Relaxed surfaces of InTa3 (Pm-3n)

Miller indices refer to the conventional cell with roughly a = 5.3 Å. A slab's termination, or an adsorbate's site, needn't be the most stable one. Unless it was free, the lattice is the bulk crystal's, which may come from another functional.

A (211) slab with O2H added as an adsorbate (1 H, 8 In, 2 O and 24 Ta atoms), relaxed in RPBE with the first 16 atoms held:
35
Lattice="7.5812 0 0 0 9.285 0 0 0 22.5597" pbc="T T F"
In 7.528 2.919 6.477
Ta 2.701 4.172 6.513
In 0.053 7.561 6.477
Ta 4.88 8.815 6.513
Ta 2.128 0.502 6.835
Ta 5.453 5.144 6.835
Ta 4.533 2.371 7.442
Ta 3.048 7.013 7.442
Ta 6.625 0.734 8.297
Ta 0.957 5.377 8.297
Ta 1.925 2.355 8.779
Ta 5.656 6.997 8.779
In 3.838 0.047 9.159
In 3.743 4.689 9.159
Ta 6.558 3.826 9.316
Ta 1.023 8.468 9.316
Ta 4.836 2.329 10.718
Ta 2.752 6.984 10.72
In 0.077 1.518 10.936
In 7.519 6.132 10.887
Ta 1.875 3.874 11.233
Ta 5.747 8.483 11.25
Ta 2.855 0.847 11.813
Ta 4.74 5.448 11.777
Ta 6.838 3.838 12.628
Ta 0.79 8.424 12.565
Ta 5.842 1.03 13.191
Ta 1.635 5.653 13.213
In 3.823 3.234 13.486
Ta 6.502 6.669 13.534
In 3.741 7.881 13.539
Ta 1.009 1.938 13.761
O 1.051 1.862 15.687
H 2.545 0.699 16.078
O 2.056 1.34 16.638

A (100) slab with OH added as an adsorbate (1 H, 8 In, 1 O and 24 Ta atoms), relaxed in RPBE with the first 17 atoms held:
34
Lattice="7.5812 0 0 0 7.5812 0 0 0 25.6214" pbc="T T F"
Ta 1.895 1.895 6.376
In 3.907 3.907 7.212
In 7.465 7.465 7.212
Ta 4.603 1.055 7.758
Ta 6.768 2.736 7.758
Ta 1.055 4.603 7.758
Ta 2.736 6.768 7.758
Ta 5.686 5.686 8.795
Ta 1.895 1.895 8.886
Ta 6.615 0.935 10.1
Ta 4.757 2.856 10.1
Ta 2.856 4.757 10.1
Ta 0.935 6.615 10.1
In 7.575 3.797 10.367
In 3.797 7.575 10.367
Ta 5.686 5.686 11.502
Ta 1.895 1.895 11.619
In 3.792 3.792 12.72
In 7.58 7.579 12.772
Ta 4.68 0.97 13.05
Ta 6.597 2.843 12.976
Ta 0.97 4.68 13.05
Ta 2.843 6.597 12.976
Ta 5.643 5.644 14.247
Ta 1.965 1.967 14.367
Ta 4.791 2.912 15.304
Ta 2.91 4.793 15.305
Ta 6.568 0.853 15.382
Ta 0.854 6.571 15.383
In 3.74 0.036 15.878
In 0.034 3.741 15.878
Ta 6.13 6.132 16.987
O 6.433 6.449 18.852
H 6.976 7.02 19.41

A (100) slab with OH added as an adsorbate (1 H, 8 In, 1 O and 24 Ta atoms), relaxed in RPBE with the first 17 atoms held:
34
Lattice="7.5812 0 0 0 7.5812 0 0 0 25.6214" pbc="T T F"
Ta 1.895 1.895 6.376
In 3.907 3.907 7.212
In 7.465 7.465 7.212
Ta 4.603 1.055 7.758
Ta 6.768 2.736 7.758
Ta 1.055 4.603 7.758
Ta 2.736 6.768 7.758
Ta 5.686 5.686 8.795
Ta 1.895 1.895 8.886
Ta 6.615 0.935 10.1
Ta 4.757 2.856 10.1
Ta 2.856 4.757 10.1
Ta 0.935 6.615 10.1
In 7.575 3.797 10.367
In 3.797 7.575 10.367
Ta 5.686 5.686 11.502
Ta 1.895 1.895 11.619
In 3.777 3.777 12.762
In 7.577 7.576 12.771
Ta 6.6 2.806 12.95
Ta 2.807 6.599 12.945
Ta 4.682 0.932 13.07
Ta 0.932 4.682 13.07
Ta 1.925 1.926 14.335
Ta 5.636 5.636 14.25
Ta 6.503 0.772 15.386
Ta 4.768 2.865 15.395
Ta 2.865 4.767 15.395
Ta 0.773 6.502 15.386
In 3.626 0.041 15.876
In 0.04 3.626 15.878
Ta 5.735 5.736 16.776
O 4.172 4.173 17.171
H 3.799 3.812 17.994

A (100) slab with OH added as an adsorbate (1 H, 8 In, 1 O and 24 Ta atoms), relaxed in RPBE with the first 17 atoms held:
34
Lattice="7.5812 0 0 0 7.5812 0 0 0 25.6214" pbc="T T F"
Ta 1.895 1.895 6.376
In 3.907 3.907 7.212
In 7.465 7.465 7.212
Ta 4.603 1.055 7.758
Ta 6.768 2.736 7.758
Ta 1.055 4.603 7.758
Ta 2.736 6.768 7.758
Ta 5.686 5.686 8.795
Ta 1.895 1.895 8.886
Ta 6.615 0.935 10.1
Ta 4.757 2.856 10.1
Ta 2.856 4.757 10.1
Ta 0.935 6.615 10.1
In 7.575 3.797 10.367
In 3.797 7.575 10.367
Ta 5.686 5.686 11.502
Ta 1.895 1.895 11.619
In 3.823 3.751 12.784
In 0.023 7.566 12.76
Ta 0.995 4.723 12.937
Ta 4.748 0.946 13.017
Ta 6.663 2.824 12.996
Ta 2.857 6.643 13.025
Ta 5.717 5.664 14.25
Ta 1.959 1.817 14.337
Ta 6.539 0.912 15.314
Ta 2.949 4.909 15.269
Ta 0.842 6.628 15.432
Ta 4.813 3.032 15.6
In 0.209 3.744 15.719
In 3.726 0.13 15.982
Ta 5.808 5.794 16.786
O 5.161 3.888 17.576
H 5.77 3.36 18.121

A (100) slab (8 In and 24 Ta atoms), relaxed in RPBE with the first 17 atoms held:
32
Lattice="7.5812 0 0 0 7.5812 0 0 0 25.6214" pbc="T T F"
Ta 1.895 1.895 6.376
In 3.907 3.907 7.212
In 7.465 7.465 7.212
Ta 4.603 1.055 7.758
Ta 6.768 2.736 7.758
Ta 1.055 4.603 7.758
Ta 2.736 6.768 7.758
Ta 5.686 5.686 8.795
Ta 1.895 1.895 8.886
Ta 6.615 0.935 10.1
Ta 4.757 2.856 10.1
Ta 2.856 4.757 10.1
Ta 0.935 6.615 10.1
In 7.575 3.797 10.367
In 3.797 7.575 10.367
Ta 5.686 5.686 11.502
Ta 1.895 1.895 11.619
In 3.793 3.793 12.72
In 7.577 7.576 12.764
Ta 6.601 2.826 12.963
Ta 2.826 6.6 12.963
Ta 4.675 0.968 13.053
Ta 0.968 4.675 13.053
Ta 1.962 1.962 14.344
Ta 5.65 5.65 14.29
Ta 4.776 2.9 15.305
Ta 2.901 4.776 15.305
Ta 6.54 0.844 15.366
Ta 0.844 6.54 15.366
In 3.698 0.044 15.895
In 0.044 3.698 15.895
Ta 6.086 6.087 16.808

A (100) slab with O2H added as an adsorbate (1 H, 8 In, 2 O and 24 Ta atoms), relaxed in RPBE with the first 17 atoms held:
35
Lattice="7.5812 0 0 0 7.5812 0 0 0 25.6214" pbc="T T F"
Ta 1.895 1.895 6.376
In 3.907 3.907 7.212
In 7.465 7.465 7.212
Ta 4.603 1.055 7.758
Ta 6.768 2.736 7.758
Ta 1.055 4.603 7.758
Ta 2.736 6.768 7.758
Ta 5.686 5.686 8.795
Ta 1.895 1.895 8.886
Ta 6.615 0.935 10.1
Ta 4.757 2.856 10.1
Ta 2.856 4.757 10.1
Ta 0.935 6.615 10.1
In 7.575 3.797 10.367
In 3.797 7.575 10.367
Ta 5.686 5.686 11.502
Ta 1.895 1.895 11.619
In 7.58 7.579 12.72
In 3.793 3.793 12.769
Ta 4.775 0.945 12.976
Ta 6.693 2.819 13.049
Ta 0.945 4.774 12.975
Ta 2.82 6.691 13.049
Ta 5.729 5.728 14.261
Ta 1.825 1.824 14.372
Ta 6.582 0.881 15.305
Ta 0.883 6.581 15.305
Ta 4.795 2.925 15.375
Ta 2.926 4.795 15.374
In 3.755 0.049 15.881
In 0.051 3.753 15.88
Ta 5.226 5.223 16.984
O 4.792 4.788 18.761
H 3.476 3.501 19.218
O 4.056 4.051 19.785

A (210) slab with OH added as an adsorbate (1 H, 16 In, 1 O and 48 Ta atoms), relaxed in RPBE with the first 33 atoms held:
66
Lattice="10.7214 0 0 0 11.9869 0 0 0 24.4895" pbc="T T F"
In 0 11.885 6.111
In 2.699 3.36 6.898
In 8.023 3.36 6.898
Ta 0 4.811 7.041
Ta 5.361 4.802 7.009
Ta 2.687 6.327 7.491
Ta 8.035 6.327 7.491
Ta 2.606 0.371 7.551
Ta 8.115 0.371 7.551
Ta 1.36 9.725 7.732
Ta 3.958 9.728 7.726
Ta 6.763 9.728 7.726
Ta 9.361 9.725 7.732
Ta 0 2.342 7.938
Ta 5.361 2.439 8.047
In 5.361 7.257 8.51
In 0 7.259 8.556
Ta 5.361 11.928 8.972
Ta 0 -0.001 9.193
Ta 4.014 4.749 9.537
Ta 6.707 4.749 9.537
Ta 1.365 4.766 9.476
Ta 9.356 4.766 9.476
Ta 2.689 1.94 9.702
Ta 8.032 1.94 9.702
Ta 2.694 7.887 9.701
Ta 8.028 7.887 9.701
In 2.691 10.922 10.089
In 8.031 10.922 10.089
Ta 5.361 9.629 10.404
Ta 0 9.59 10.452
In 5.361 2.339 11.011
In 0 2.456 10.979
Ta 0 7.151 11.558
Ta 5.361 7.197 11.556
In 2.663 5.875 11.907
In 8.058 5.875 11.907
Ta 2.662 2.86 12.275
Ta 8.059 2.86 12.274
Ta 2.665 8.895 12.297
Ta 8.055 8.895 12.297
Ta 1.348 0.038 12.452
Ta 3.997 0.039 12.505
Ta 6.724 0.039 12.505
Ta 9.373 0.038 12.452
Ta 5.361 4.801 12.784
Ta 0 4.841 12.942
In 5.36 9.548 13.441
In 0 9.486 13.45
Ta 0 2.374 13.949
Ta 5.36 2.473 14.051
Ta 3.988 7.098 14.229
Ta 6.734 7.098 14.229
Ta 2.8 4.402 14.426
Ta 7.923 4.402 14.426
Ta 1.376 6.92 14.365
Ta 9.346 6.92 14.365
Ta 2.668 10.482 14.489
Ta 8.053 10.482 14.489
Ta 5.36 0.01 14.941
Ta 0 11.964 14.944
In 2.659 1.443 15.09
In 8.062 1.443 15.09
In 5.361 4.941 15.871
O 0 7.215 15.979
H 0.002 7.968 16.591

A (210) slab with OH added as an adsorbate (1 H, 16 In, 1 O and 48 Ta atoms), relaxed in RPBE with the first 33 atoms held:
66
Lattice="10.7214 0 0 0 11.9869 0 0 0 24.4895" pbc="T T F"
In 0 11.885 6.111
In 2.699 3.36 6.898
In 8.023 3.36 6.898
Ta 0 4.811 7.041
Ta 5.361 4.802 7.009
Ta 2.687 6.327 7.491
Ta 8.035 6.327 7.491
Ta 2.606 0.371 7.551
Ta 8.115 0.371 7.551
Ta 1.36 9.725 7.732
Ta 3.958 9.728 7.726
Ta 6.763 9.728 7.726
Ta 9.361 9.725 7.732
Ta 0 2.342 7.938
Ta 5.361 2.439 8.047
In 5.361 7.257 8.51
In 0 7.259 8.556
Ta 5.361 11.928 8.972
Ta 0 -0.001 9.193
Ta 4.014 4.749 9.537
Ta 6.707 4.749 9.537
Ta 1.365 4.766 9.476
Ta 9.356 4.766 9.476
Ta 2.689 1.94 9.702
Ta 8.032 1.94 9.702
Ta 2.694 7.887 9.701
Ta 8.028 7.887 9.701
In 2.691 10.922 10.089
In 8.031 10.922 10.089
Ta 5.361 9.629 10.404
Ta 0 9.59 10.452
In 5.361 2.339 11.011
In 0 2.456 10.979
Ta 5.361 7.173 11.532
Ta 10.717 7.141 11.586
In 2.664 5.846 11.894
In 8.038 5.885 11.932
Ta 2.674 2.842 12.291
Ta 8.051 2.868 12.304
Ta 2.659 8.884 12.279
Ta 8.043 8.927 12.281
Ta 1.333 0.028 12.449
Ta 9.378 0.06 12.443
Ta 4.004 0.016 12.51
Ta 6.717 0.023 12.504
Ta 5.337 4.79 12.815
Ta 10.709 4.839 13.006
In 5.346 9.508 13.407
In 10.716 9.532 13.446
Ta 10.693 2.347 13.942
Ta 5.371 2.431 14.052
Ta 1.356 7.032 14.228
Ta 3.991 7.033 14.239
Ta 6.698 7.09 14.338
Ta 9.305 7.142 14.322
Ta 2.715 4.408 14.439
Ta 7.953 4.432 14.444
Ta 2.665 10.437 14.479
Ta 8.021 10.304 14.619
Ta 5.395 11.928 14.945
Ta 10.671 11.95 14.961
In 2.654 1.409 15.072
In 8.048 1.387 15.08
O 8.024 8.395 15.767
In 5.34 4.884 15.875
H 7.994 8.261 16.729

A (210) slab with O2H added as an adsorbate (1 H, 16 In, 2 O and 48 Ta atoms), relaxed in RPBE with the first 33 atoms held:
67
Lattice="10.7214 0 0 0 11.9869 0 0 0 24.4895" pbc="T T F"
In 0 11.885 6.111
In 2.699 3.36 6.898
In 8.023 3.36 6.898
Ta 0 4.811 7.041
Ta 5.361 4.802 7.009
Ta 2.687 6.327 7.491
Ta 8.035 6.327 7.491
Ta 2.606 0.371 7.551
Ta 8.115 0.371 7.551
Ta 1.36 9.725 7.732
Ta 3.958 9.728 7.726
Ta 6.763 9.728 7.726
Ta 9.361 9.725 7.732
Ta 0 2.342 7.938
Ta 5.361 2.439 8.047
In 5.361 7.257 8.51
In 0 7.259 8.556
Ta 5.361 11.928 8.972
Ta 0 -0.001 9.193
Ta 4.014 4.749 9.537
Ta 6.707 4.749 9.537
Ta 1.365 4.766 9.476
Ta 9.356 4.766 9.476
Ta 2.689 1.94 9.702
Ta 8.032 1.94 9.702
Ta 2.694 7.887 9.701
Ta 8.028 7.887 9.701
In 2.691 10.922 10.089
In 8.031 10.922 10.089
Ta 5.361 9.629 10.404
Ta 0 9.59 10.452
In 5.361 2.339 11.011
In 0 2.456 10.979
Ta 5.36 7.198 11.54
Ta -0.001 7.15 11.614
In 2.668 5.862 11.897
In 8.052 5.861 11.898
Ta 2.674 2.871 12.286
Ta 8.046 2.87 12.287
Ta 2.668 8.893 12.296
Ta 8.05 8.892 12.297
Ta 1.34 0.088 12.42
Ta 9.38 0.091 12.423
Ta 3.981 0.018 12.506
Ta 6.738 0.016 12.506
Ta 5.359 4.796 12.791
Ta 0.001 4.83 13.036
In 5.359 9.517 13.447
In 10.719 9.589 13.504
Ta 10.716 2.294 13.919
Ta 5.359 2.46 14.05
Ta 1.397 7.091 14.241
Ta 9.321 7.09 14.244
Ta 3.999 7.043 14.26
Ta 6.719 7.044 14.261
Ta 2.74 4.435 14.438
Ta 7.979 4.434 14.439
Ta 2.66 10.462 14.496
Ta 8.056 10.46 14.498
Ta 5.359 11.977 14.938
In 2.663 1.417 15.036
In 8.052 1.417 15.041
Ta 10.716 11.936 15.276
In 5.359 4.888 15.879
O 10.703 11.89 17.188
H 10.65 1.643 17.974
O 10.657 0.752 18.382
